Relaxed surfaces of Pt2AlZn (I4/mmm)

Miller indices refer to the conventional cell with roughly a = 4.1 Å, c = 6.8 Å. A slab's termination, or an adsorbate's site, needn't be the most stable one. Unless it was free, the lattice is the bulk crystal's, which may come from another functional.

A (112) slab (4 Al, 8 Pt and 4 Zn atoms), relaxed in r2SCAN:
16
Lattice="4.5335 0 0 0 5.6649 0 0 0 20.8547" pbc="T T F"
Zn 0.716 2.832 6.926
Al 0.717 0 7.15
Pt 2.983 1.423 7.171
Pt 2.983 4.242 7.171
Zn 2.997 0 9.278
Al 2.997 2.832 9.261
Pt 0.731 1.421 9.392
Pt 0.731 4.244 9.392
Pt 3.027 1.411 11.463
Pt 3.027 4.254 11.463
Al 0.761 0 11.594
Zn 0.761 2.832 11.577
Pt 0.775 1.41 13.683
Al 3.041 2.832 13.705
Pt 0.775 4.255 13.683
Zn 3.042 0 13.929
